Relaxed structures from a DFT study of Cl on O's site in amorphous InGaZnO4 of low density (5.24 g/cm³)

They can include metastable forms and reference structures, such as a clean host or a free molecule. Learned potentials proposed many of the starting structures, and made any amorphous part.

A periodic cell (ClGa24In24O95Zn24, charge +1), relaxed in r2SCAN:
168
Lattice="13.4297 0 0 0 13.4297 0 0 0 13.4297" pbc="T T T"
In 11.428 0.263 0.049
In 7.854 5.219 0.007
Zn 4.323 6.011 0.03
Ga 2.825 1.054 0.083
O 8.91 9.741 0.203
O 4.271 2.225 0.294
O 5.445 10.156 0.254
O 7.034 1.823 0.354
O 12.459 2.382 0.828
O 11.408 7.872 0.792
O 9.942 1.562 0.979
Ga 9.604 11.236 1.133
O 1.901 2.674 1.174
O 1.841 13.427 1.192
O 3.099 5.125 1.367
O 8.554 6.488 1.443
In 9.564 8.233 1.607
O 8.135 3.844 1.717
Ga 4.774 10.93 1.703
O 5.038 12.842 1.658
In 13.245 8.06 1.799
O 12.389 13.098 1.774
Ga 6.798 2.654 2.035
Ga 3.581 3.335 1.974
In 0.413 1.223 2.097
O 3.076 10.642 2.192
O 8.536 12.244 2.2
In 11.059 2.818 2.375
O 10.672 10.386 2.369
Zn 9.249 0.523 2.477
O 1.714 7.671 2.532
Zn 2.759 12.527 2.566
O 5.225 3.146 2.807
Zn 12.369 11.464 2.841
Zn 8.853 5.184 2.907
O 6.172 10.719 2.893
O 7.497 1.272 3.044
O 0.026 9.811 3.014
O 10.754 4.69 3.066
In 6.606 12.787 3.054
In 2.308 5.878 3.302
Zn 2.065 9.447 3.29
O 12.104 7.247 3.446
O 8.745 8.504 3.483
O 0.386 4.86 3.561
O 12.682 2.213 3.678
O 2.904 3.837 3.738
O 1.698 1.478 3.845
O 10.108 1.467 3.946
Ga 12.1 5.496 4.029
Zn 9.663 10.199 3.995
Ga 1.114 3.222 4.227
Ga 6.608 9.774 4.358
O 3.027 12.518 4.423
O 6.211 8.01 4.502
O 12.133 12.584 4.527
O 8.015 5.531 4.62
Ga 11.737 0.932 4.725
Ga 7.949 7.348 4.706
Zn 4.652 3.238 4.793
In 12.684 8.658 4.824
Zn 8.173 1.317 4.929
O 3.381 6.453 4.963
O 2.94 9.311 5.121
O 8.11 10.651 5.13
O 6.671 13.166 5.095
Ga 2.637 0.674 5.237
Zn 4.468 8.064 5.336
O 11.009 9.791 5.396
O 6.697 2.57 5.549
Zn 3.644 11.124 5.532
O 4.218 1.514 5.632
O 5.485 10.485 5.707
O 0.36 10.157 5.84
O 11.886 5.493 5.872
O 1.013 3.605 6.017
O 0.594 7.486 6.025
In 7.522 4.293 6.258
O 8.643 7.923 6.296
In 12.191 11.432 6.255
Ga 6.828 11.665 6.253
Ga 5.821 1.039 6.448
Ga 1.646 9.002 6.445
O 11.815 1.385 6.527
O 4.761 4.357 6.526
Ga 3.603 5.78 6.649
O 1.551 0.706 6.712
O 8.579 0.763 6.714
In 0.36 5.495 6.762
In 9.452 9.829 6.893
O 9.402 3.737 6.987
Zn 9.999 1.95 7.218
O 4.583 7.334 7.245
In 0.198 2.235 7.33
Zn 10.981 4.658 7.407
O 3.075 11.613 7.404
O 10.392 11.688 7.358
O 5.852 12.783 7.42
O 2.184 5.69 7.824
O 7.166 5.651 7.798
O 7.822 10.955 7.798
In 8.893 6.888 8.062
O 13.041 11.917 8.06
O 5.742 1.807 8.211
Zn 4.946 3.517 8.228
O 12.753 4.062 8.197
O 2.11 8.908 8.192
In 1.489 12.693 8.232
In 8.866 12.829 8.219
Ga 5.983 6.966 8.33
Ga 4.636 11.753 8.309
Zn 11.93 13.393 8.404
O 10.133 8.589 8.458
Zn 1.403 7.237 8.848
O 10.335 0.828 8.939
O 5.263 10.118 8.857
O 0.098 1.04 9.015
O 13.054 6.668 9.129
O 7.398 8.028 9.052
O 10.223 5.707 9.172
In 3.749 8.822 9.46
In 7.218 10.067 9.642
Ga 5.865 0.729 9.693
In 11.368 7.692 9.736
O 4.526 12.798 9.837
O 7.493 13.242 9.776
O 4.629 4.166 9.923
O 5.141 7.103 9.998
In 12.717 4.851 10.156
Zn 3.675 5.761 10.371
O 1.688 12.482 10.353
O 2.478 7.338 10.459
Zn 10.636 1.691 10.592
Zn 0.417 0.438 10.815
O 8.795 11.051 10.751
O 11.136 3.575 10.854
Zn 6.959 7.281 10.949
Ga 9.834 5.055 11.076
Ga 3.319 12.107 11.113
O 3.567 10.213 11.194
O 5.737 1.564 11.322
O 11.466 8.961 11.407
Ga 8.326 12.791 11.381
Cl 2.066 2.011 11.507
O 11.397 6.223 11.456
O 6.468 9.138 11.511
O 8.403 6.219 11.553
O 12.256 1.026 11.73
O 9.302 0.891 11.829
In 4.926 3.405 11.875
Zn 10.178 10.273 11.899
O 0.131 4.4 12.015
O 3.284 4.89 12.108
Zn 2.028 7.679 12.298
Ga 4.713 9.255 12.314
Zn 12.345 2.97 12.443
O 9.024 3.809 12.382
Ga 12.026 7.597 12.549
O 3.726 13.051 12.622
O 7.117 12.339 12.662
O 3.833 7.794 12.95
O 5.866 4.949 13.004
Zn 7.217 10.399 12.954
Ga 8.706 2.142 13.096
O 0.365 7.603 13.131
O 10.421 11.912 13.056
In 5.663 0.345 13.153
In 1.72 4.271 13.263

A periodic cell (ClGa24In24O95Zn24, charge +1), relaxed in HSE06:
168
Lattice="13.4297 0 0 0 13.4297 0 0 0 13.4297" pbc="T T T"
Zn 4.305 6.01 0.032
In 11.447 0.259 0.068
Ga 2.839 1.051 0.093
O 8.906 9.759 0.217
O 4.276 2.23 0.282
O 5.466 10.124 0.271
O 7.045 1.8 0.369
O 12.481 2.387 0.847
O 11.388 7.887 0.802
O 9.968 1.583 0.966
Ga 9.609 11.245 1.146
O 1.866 0.007 1.215
O 1.913 2.666 1.164
O 3.078 5.116 1.357
O 8.54 6.476 1.406
In 9.525 8.218 1.568
O 8.093 3.855 1.701
Ga 4.803 10.931 1.705
O 5.07 12.833 1.652
In 13.228 8.074 1.802
O 12.425 13.104 1.772
Ga 6.782 2.65 2.034
Ga 3.574 3.34 1.972
In 0.432 1.223 2.102
O 8.523 12.289 2.15
O 3.11 10.63 2.199
In 11.095 2.81 2.388
O 10.669 10.43 2.394
Zn 9.236 0.564 2.458
O 1.694 7.655 2.515
Zn 2.757 12.498 2.581
O 5.211 3.144 2.803
Zn 8.852 5.178 2.882
O 6.186 10.727 2.906
Zn 12.366 11.473 2.856
O 0.028 9.803 3.02
In 6.626 12.79 3.048
O 7.49 1.285 3.056
O 10.758 4.676 3.061
In 2.282 5.868 3.283
Zn 2.074 9.426 3.271
O 12.13 7.242 3.454
O 8.792 8.455 3.47
O 0.378 4.85 3.568
O 12.696 2.199 3.684
O 2.886 3.837 3.724
O 1.693 1.478 3.861
O 10.131 1.464 3.935
Ga 12.095 5.494 4.027
Zn 9.679 10.142 4.011
Ga 1.108 3.219 4.234
Ga 6.595 9.784 4.376
O 2.984 12.504 4.445
O 6.229 8.017 4.494
O 8.03 5.53 4.614
O 12.14 12.58 4.554
Ga 11.745 0.927 4.734
Ga 7.962 7.346 4.708
Zn 4.632 3.239 4.792
In 12.69 8.65 4.829
Zn 8.169 1.306 4.938
O 3.356 6.433 4.936
O 2.937 9.296 5.118
O 8.114 10.624 5.138
O 6.69 13.16 5.088
Ga 2.635 0.671 5.244
Zn 4.464 8.027 5.299
O 11.019 9.768 5.42
Zn 3.63 11.112 5.548
O 4.235 1.491 5.593
O 6.72 2.573 5.591
O 5.485 10.502 5.711
O 11.894 5.486 5.869
O 0.352 10.134 5.854
O 1.002 3.604 6.022
O 0.582 7.48 6.038
In 7.579 4.289 6.25
Ga 6.839 11.667 6.25
O 8.663 7.914 6.297
In 12.193 11.411 6.263
Ga 5.814 1.04 6.447
Ga 1.646 8.986 6.443
O 11.84 1.395 6.531
O 4.695 4.33 6.525
Ga 3.58 5.774 6.628
O 8.633 0.727 6.698
O 1.597 0.743 6.752
In 0.36 5.487 6.751
In 9.456 9.819 6.906
O 9.428 3.731 7.003
Zn 10.014 1.939 7.229
O 4.596 7.3 7.193
In 0.211 2.247 7.344
Zn 10.998 4.671 7.422
O 3.079 11.625 7.422
O 10.406 11.657 7.381
O 5.854 12.783 7.405
O 2.166 5.704 7.808
O 7.171 5.655 7.766
O 7.829 10.959 7.801
O 13.062 11.942 8.035
In 8.881 6.896 8.07
O 5.71 1.795 8.21
Zn 4.906 3.501 8.225
O 12.772 4.083 8.216
O 2.133 8.895 8.183
In 1.499 12.706 8.234
In 8.887 12.82 8.215
Ga 5.973 6.956 8.301
Ga 4.646 11.761 8.309
Zn 11.946 13.412 8.389
O 10.115 8.585 8.478
O 10.342 0.817 8.95
Zn 1.396 7.24 8.855
O 5.255 10.126 8.871
O 0.099 1.056 9.02
O 7.378 8.025 9.035
O 10.213 5.726 9.174
O 13.048 6.689 9.193
In 3.74 8.839 9.477
In 7.21 10.057 9.63
Ga 5.867 0.737 9.695
In 11.353 7.697 9.748
O 7.504 13.27 9.748
O 4.541 12.797 9.841
O 4.617 4.167 9.921
O 5.123 7.111 9.958
In 12.704 4.865 10.175
O 1.699 12.494 10.347
Zn 3.671 5.771 10.377
O 2.475 7.36 10.465
Zn 10.626 1.689 10.607
Zn 0.415 0.449 10.816
O 8.764 11.055 10.758
O 11.128 3.588 10.861
Zn 6.94 7.28 10.93
Ga 9.825 5.063 11.084
Ga 3.326 12.116 11.111
O 3.573 10.221 11.208
O 5.737 1.575 11.321
O 11.446 8.969 11.405
Ga 8.297 12.806 11.359
Cl 2.065 2.006 11.517
O 8.376 6.201 11.539
O 11.375 6.237 11.474
O 6.456 9.136 11.498
O 9.281 0.888 11.829
O 12.25 1.027 11.751
In 4.922 3.412 11.861
Zn 10.185 10.312 11.894
O 0.136 4.398 12.017
O 3.278 4.88 12.105
Zn 2.009 7.728 12.298
Ga 4.714 9.256 12.326
O 9.007 3.806 12.378
Zn 12.347 2.972 12.456
Ga 12.006 7.621 12.558
O 7.082 12.342 12.621
O 3.733 13.061 12.617
O 3.824 7.798 12.944
Zn 7.218 10.407 12.929
O 5.852 4.957 12.978
In 5.665 0.354 13.148
Ga 8.706 2.141 13.098
O 0.34 7.662 13.134
O 10.451 11.913 13.081
In 1.729 4.241 13.244
In 7.83 5.205 13.419

A periodic cell (ClGa24In24O95Zn24, charge -1), relaxed in r2SCAN:
168
Lattice="13.4297 0 0 0 13.4297 0 0 0 13.4297" pbc="T T T"
In 11.477 0.27 0.079
In 7.799 5.207 0.076
Zn 4.326 6.011 0.24
O 5.411 10.228 0.182
O 6.834 1.852 0.329
O 8.922 9.72 0.254
O 12.437 2.397 0.816
O 11.424 7.929 0.781
O 9.888 1.569 0.97
Ga 9.61 11.236 1.149
O 2.025 0.272 1.154
O 1.772 3.16 1.5
O 8.581 6.446 1.505
In 9.598 8.194 1.646
O 5.05 12.83 1.634
Ga 4.748 10.895 1.68
O 7.933 3.862 1.805
In 13.272 8.088 1.787
O 12.507 13.169 1.778
O 3.571 5.357 1.851
In 0.533 1.376 2.049
Ga 6.648 2.611 2.069
O 3.052 10.764 2.2
O 8.537 12.262 2.202
Ga 3.417 3.561 2.288
In 11.079 2.826 2.373
O 10.696 10.441 2.395
Zn 9.267 0.534 2.507
Zn 2.949 12.746 2.467
O 1.695 7.769 2.629
O 4.999 2.8 2.797
O 6.17 10.692 2.849
Zn 12.4 11.547 2.845
O 7.489 1.267 3.031
Zn 8.804 5.126 2.982
O 0.01 9.87 2.995
In 6.607 12.769 3.041
O 10.733 4.697 3.084
Zn 2.041 9.577 3.3
O 12.034 7.303 3.417
In 2.356 6.038 3.472
O 8.72 8.516 3.493
O 12.719 2.284 3.67
O 0.4 5.001 3.744
O 10.145 1.501 3.932
O 1.74 1.586 3.867
Ga 12.063 5.562 4.047
Zn 9.673 10.22 3.996
O 2.891 3.975 4.071
Ga 1.055 3.292 4.306
Ga 6.634 9.769 4.324
O 3.106 12.616 4.357
O 12.133 12.645 4.534
O 6.22 8.023 4.567
Ga 11.794 1.009 4.746
O 7.982 5.513 4.699
Ga 7.947 7.336 4.734
In 12.679 8.713 4.786
Zn 8.108 1.33 4.923
Zn 4.531 3.227 4.993
O 3.477 6.584 5.102
O 2.933 9.373 5.136
O 8.105 10.689 5.088
O 6.622 13.173 5.077
Ga 2.56 0.678 5.262
O 11.022 9.847 5.385
O 6.603 2.568 5.538
Zn 4.513 8.201 5.496
Zn 3.623 11.191 5.472
O 5.475 10.49 5.668
O 4.107 1.513 5.825
O 0.364 10.201 5.814
O 11.804 5.562 5.892
O 0.564 7.51 5.967
O 0.9 3.578 6.094
Ga 6.835 11.662 6.223
O 8.674 7.95 6.291
In 12.224 11.508 6.264
In 7.402 4.265 6.357
Ga 1.618 9.012 6.435
Ga 5.771 1.044 6.489
O 11.837 1.459 6.534
O 1.346 0.555 6.628
O 8.593 0.772 6.675
O 4.789 4.382 6.706
In 0.309 5.502 6.749
Ga 3.641 5.826 6.745
In 9.505 9.828 6.901
O 9.321 3.699 7.028
Zn 10.047 1.927 7.205
Zn 10.93 4.596 7.354
O 4.609 7.389 7.423
O 3.083 11.652 7.353
O 10.411 11.688 7.358
O 5.886 12.78 7.419
In 0.255 2.206 7.493
O 2.131 5.747 7.769
O 7.223 5.695 7.83
O 7.843 10.933 7.757
In 8.954 6.902 8.043
O 13.029 11.846 8.119
O 5.78 1.829 8.245
O 12.639 4.032 8.177
O 2.083 8.908 8.176
Ga 4.649 11.7 8.242
In 8.883 12.825 8.169
In 1.471 12.682 8.268
Zn 4.582 3.36 8.395
O 10.257 8.557 8.398
Ga 6.05 6.948 8.453
Zn 11.947 13.286 8.652
O 5.304 10.072 8.775
Zn 1.415 7.219 8.894
O 10.328 0.791 8.955
Cl 2.466 2.643 9.04
O 13.07 6.609 9.135
O 7.495 8.042 9.1
O 0.057 0.956 9.17
O 10.198 5.736 9.258
In 3.786 8.749 9.376
Ga 5.916 0.637 9.628
In 7.235 10.091 9.633
O 7.512 13.105 9.734
In 11.388 7.622 9.759
O 4.612 12.705 9.795
O 4.86 4.276 10.079
In 12.726 4.756 10.126
O 5.256 7.126 10.124
O 1.77 12.473 10.317
O 2.564 7.325 10.426
Zn 10.595 1.662 10.626
Zn 3.812 5.786 10.583
O 8.845 11.015 10.764
O 11.063 3.568 10.891
Zn 0.731 0.732 10.993
Zn 7.071 7.324 11.014
Ga 3.374 11.964 10.997
Ga 9.841 5.047 11.146
O 3.644 10.12 11.092
O 5.883 1.403 11.298
O 11.45 8.903 11.413
Ga 8.339 12.746 11.368
O 11.493 6.136 11.527
O 6.532 9.172 11.522
O 12.179 0.991 11.712
O 0.341 3.923 11.689
O 8.468 6.248 11.684
O 9.193 0.897 11.812
In 5.198 3.284 11.843
Zn 10.209 10.25 11.936
O 2.931 5.375 12.327
Ga 4.736 9.203 12.278
Zn 12.339 2.891 12.402
O 8.904 3.773 12.423
Zn 2.113 7.283 12.362
O 3.735 12.883 12.535
Ga 12.081 7.571 12.562
O 7.169 12.304 12.69
Ga 2.428 0.791 12.84
O 3.638 2.362 12.935
In 1.958 3.701 12.928
O 5.818 4.908 13.015
O 3.919 7.789 13.012
Zn 7.235 10.368 12.986
In 5.611 0.199 13.096
Ga 8.594 2.091 13.112
O 10.439 11.912 13.081
O 0.399 7.599 13.153

A periodic cell (ClGa24In24O95Zn24, charge -1), relaxed in HSE06:
168
Lattice="13.4297 0 0 0 13.4297 0 0 0 13.4297" pbc="T T T"
In 11.505 0.266 0.093
In 7.766 5.172 0.053
Zn 4.31 6.01 0.237
O 5.444 10.174 0.213
O 8.926 9.735 0.272
O 6.856 1.806 0.352
O 12.457 2.403 0.828
O 11.4 7.934 0.799
O 9.916 1.575 0.96
O 2.055 0.288 1.168
Ga 9.624 11.245 1.162
O 1.785 3.165 1.484
O 8.545 6.426 1.459
In 9.545 8.163 1.592
O 5.081 12.81 1.632
Ga 4.781 10.883 1.688
O 7.905 3.859 1.79
In 13.259 8.101 1.79
O 12.552 13.179 1.77
O 3.576 5.356 1.859
In 0.557 1.384 2.044
Ga 6.643 2.596 2.069
O 8.522 12.302 2.144
O 3.085 10.748 2.197
Ga 3.42 3.563 2.287
In 11.114 2.816 2.38
O 10.705 10.511 2.429
Zn 9.262 0.564 2.498
Zn 2.959 12.721 2.467
O 1.682 7.754 2.61
O 4.995 2.795 2.776
Zn 8.808 5.117 2.947
O 6.184 10.693 2.873
Zn 12.411 11.564 2.859
O 0.016 9.863 2.997
In 6.631 12.766 3.035
O 7.489 1.274 3.053
O 10.746 4.688 3.064
Zn 2.051 9.559 3.279
In 2.342 6.029 3.447
O 12.073 7.298 3.425
O 8.779 8.461 3.476
O 12.742 2.282 3.671
O 0.406 4.992 3.742
O 10.184 1.497 3.913
O 1.74 1.583 3.872
Ga 12.07 5.557 4.032
Zn 9.694 10.158 4.007
O 2.883 3.972 4.059
Ga 1.056 3.285 4.308
Ga 6.62 9.778 4.355
O 3.074 12.597 4.365
O 6.246 8.025 4.569
O 12.164 12.65 4.562
O 8.008 5.512 4.683
Ga 7.971 7.334 4.733
Ga 11.816 1.012 4.751
In 12.691 8.709 4.788
Zn 8.085 1.309 4.943
Zn 4.496 3.241 5.023
O 3.442 6.568 5.084
O 2.934 9.361 5.133
O 8.114 10.657 5.098
O 6.643 13.16 5.068
Ga 2.558 0.669 5.259
O 11.035 9.822 5.409
Zn 4.506 8.162 5.462
Zn 3.616 11.181 5.486
O 6.618 2.574 5.591
O 5.481 10.506 5.683
O 4.119 1.495 5.793
O 0.362 10.19 5.819
O 11.821 5.551 5.875
O 0.55 7.513 5.986
O 0.9 3.575 6.094
Ga 6.851 11.667 6.223
In 7.48 4.262 6.336
O 8.709 7.935 6.29
In 12.224 11.489 6.267
Ga 1.62 9.005 6.432
Ga 5.757 1.054 6.51
O 11.865 1.481 6.532
O 1.39 0.582 6.662
O 8.636 0.744 6.668
O 4.715 4.375 6.714
In 0.316 5.494 6.723
Ga 3.605 5.832 6.735
In 9.511 9.82 6.913
O 9.357 3.691 7.039
Zn 10.069 1.908 7.212
Zn 10.959 4.601 7.351
O 4.605 7.373 7.383
O 3.097 11.659 7.366
O 10.419 11.665 7.369
O 5.891 12.785 7.406
In 0.273 2.216 7.507
O 7.219 5.697 7.785
O 2.1 5.775 7.761
O 7.85 10.936 7.764
In 8.935 6.911 8.056
O 13.043 11.854 8.1
O 12.664 4.063 8.191
O 2.099 8.909 8.168
Ga 4.666 11.707 8.243
In 8.903 12.817 8.168
O 5.733 1.823 8.263
In 1.478 12.675 8.262
Zn 4.549 3.367 8.401
Ga 6.028 6.933 8.418
O 10.213 8.57 8.442
Zn 11.967 13.288 8.66
O 5.299 10.076 8.79
Zn 1.391 7.24 8.899
O 10.338 0.775 8.964
Cl 2.415 2.711 9.08
O 7.462 8.03 9.08
O 0.066 0.958 9.167
O 13.055 6.644 9.222
O 10.182 5.761 9.26
In 3.776 8.766 9.39
Ga 5.916 0.647 9.644
In 7.232 10.069 9.622
O 7.527 13.146 9.711
In 11.36 7.634 9.778
O 4.633 12.701 9.8
O 4.831 4.287 10.083
In 12.707 4.776 10.141
O 5.231 7.125 10.081
O 1.789 12.465 10.297
O 2.551 7.356 10.428
Zn 10.577 1.662 10.636
Zn 3.786 5.803 10.594
O 8.823 11.019 10.76
O 11.049 3.583 10.883
Zn 0.735 0.729 10.99
Zn 7.036 7.309 10.991
Ga 3.385 11.975 10.997
Ga 9.826 5.052 11.15
O 3.659 10.132 11.105
O 5.879 1.413 11.312
Ga 8.314 12.755 11.344
O 11.438 8.912 11.422
O 6.526 9.162 11.508
O 11.448 6.153 11.551
O 12.157 1 11.727
O 0.313 3.96 11.71
O 8.418 6.211 11.665
O 9.174 0.887 11.812
In 5.161 3.282 11.82
Zn 10.228 10.296 11.924
O 2.895 5.397 12.335
Ga 4.74 9.207 12.289
Zn 12.332 2.892 12.407
O 8.897 3.759 12.427
Zn 2.094 7.311 12.365
O 3.752 12.9 12.528
Ga 12.056 7.584 12.577
O 7.138 12.287 12.642
Ga 2.431 0.792 12.847
O 3.598 2.388 12.891
In 1.937 3.72 12.922
O 5.792 4.885 13.001
O 3.918 7.79 12.998
Zn 7.245 10.359 12.962
In 5.625 0.189 13.099
Ga 8.602 2.079 13.119
O 10.474 11.911 13.103
O 0.371 7.627 13.163
